Relaxed crystal structures

SbPoCl (P63mc), relaxed in HSE06+D3:
{"group": "P6_3mc", "cell": {"a": 4.163, "c": 12.02}, "sites": [["Sb", "2b", "1/3", "2/3", 0], ["Po", "2b", "1/3", "2/3", 0.3534], ["Cl", "2a", 0, 0, 0.1442]]}

SbPoI (P3m1), relaxed in HSE06+D3:
{"group": "P3m1", "cell": {"a": 4.248, "c": 6.621}, "sites": [["Sb", "1a", 0, 0, 0], ["Po", "1c", "2/3", "1/3", 0.7388], ["I", "1b", "1/3", "2/3", 0.3173]]}

SbPoI (R3m), relaxed in HSE06+D3:
{"group": "R3m", "cell": {"a": 4.222, "c": 20.42}, "sites": [["Sb", "3a", 0, 0, 0], ["Po", "3a", 0, 0, 0.2471], ["I", "3a", 0, 0, 0.7683]]}

CdSb2Po2I4 (P3m1), relaxed in HSE06+D3:
{"group": "P3m1", "cell": {"a": 4.234, "c": 20.092}, "sites": [["Po", "1c", "2/3", "1/3", 0], ["Sb", "1a", 0, 0, 0.0869], ["I", "1b", "1/3", "2/3", 0.1885], ["Po", "1c", "2/3", "1/3", 0.3338], ["Sb", "1a", 0, 0, 0.4211], ["I", "1b", "1/3", "2/3", 0.5224], ["I", "1c", "2/3", "1/3", 0.6786], ["Cd", "1a", 0, 0, 0.7603], ["I", "1b", "1/3", "2/3", 0.8476]]}

CuSbPoI2 (P3m1), relaxed in HSE06+D3:
{"group": "P3m1", "cell": {"a": 4.265, "c": 10.278}, "sites": [["Sb", "1a", 0, 0, 0], ["I", "1b", "1/3", "2/3", 0.1929], ["I", "1a", 0, 0, 0.5006], ["Cu", "1c", "2/3", "1/3", 0.5616], ["Po", "1c", "2/3", "1/3", 0.8307]]}

MgSb2Po2I4 (P3m1), relaxed in HSE06+D3:
{"group": "P3m1", "cell": {"a": 4.187, "c": 20.424}, "sites": [["Po", "1c", "2/3", "1/3", 0], ["Sb", "1a", 0, 0, 0.0866], ["I", "1b", "1/3", "2/3", 0.1876], ["Po", "1a", 0, 0, 0.3373], ["Sb", "1b", "1/3", "2/3", 0.4244], ["I", "1c", "2/3", "1/3", 0.5249], ["I", "1b", "1/3", "2/3", 0.6834], ["Mg", "1c", "2/3", "1/3", 0.7606], ["I", "1a", 0, 0, 0.8426]]}

AgSbPoI2 (R3m), relaxed in HSE06+D3:
{"group": "R3m", "cell": {"a": 4.32, "c": 30.168}, "sites": [["Sb", "3a", 0, 0, 0], ["I", "3a", 0, 0, 0.3976], ["I", "3a", 0, 0, 0.8324], ["Ag", "3a", 0, 0, 0.207], ["Po", "3a", 0, 0, 0.6086]]}

ZnSb2Po2I4 (P3m1), relaxed in HSE06+D3:
{"group": "P3m1", "cell": {"a": 4.215, "c": 20.406}, "sites": [["Po", "1c", "2/3", "1/3", 0], ["Sb", "1a", 0, 0, 0.0862], ["I", "1b", "1/3", "2/3", 0.1882], ["Po", "1a", 0, 0, 0.3348], ["Sb", "1b", "1/3", "2/3", 0.4212], ["I", "1c", "2/3", "1/3", 0.5229], ["I", "1a", 0, 0, 0.6748], ["Zn", "1b", "1/3", "2/3", 0.736], ["I", "1b", "1/3", "2/3", 0.8558]]}

CdSb2Po2Br4 (P3m1), relaxed in HSE06+D3:
{"group": "P3m1", "cell": {"a": 4.128, "c": 18.848}, "sites": [["Po", "1c", "2/3", "1/3", 0], ["Sb", "1a", 0, 0, 0.0954], ["Br", "1b", "1/3", "2/3", 0.193], ["Po", "1c", "2/3", "1/3", 0.3431], ["Sb", "1a", 0, 0, 0.4389], ["Br", "1b", "1/3", "2/3", 0.5362], ["Br", "1c", "2/3", "1/3", 0.6862], ["Cd", "1a", 0, 0, 0.76], ["Br", "1b", "1/3", "2/3", 0.8426]]}

CdSb2Po2Br4 (P3m1), relaxed in HSE06+D3:
{"group": "P3m1", "cell": {"a": 4.118, "c": 19.156}, "sites": [["Po", "1c", "2/3", "1/3", 0], ["Sb", "1a", 0, 0, 0.0943], ["Br", "1b", "1/3", "2/3", 0.1903], ["Po", "1a", 0, 0, 0.3447], ["Sb", "1b", "1/3", "2/3", 0.4392], ["Br", "1c", "2/3", "1/3", 0.5349], ["Br", "1b", "1/3", "2/3", 0.6857], ["Cd", "1c", "2/3", "1/3", 0.7589], ["Br", "1a", 0, 0, 0.8404]]}
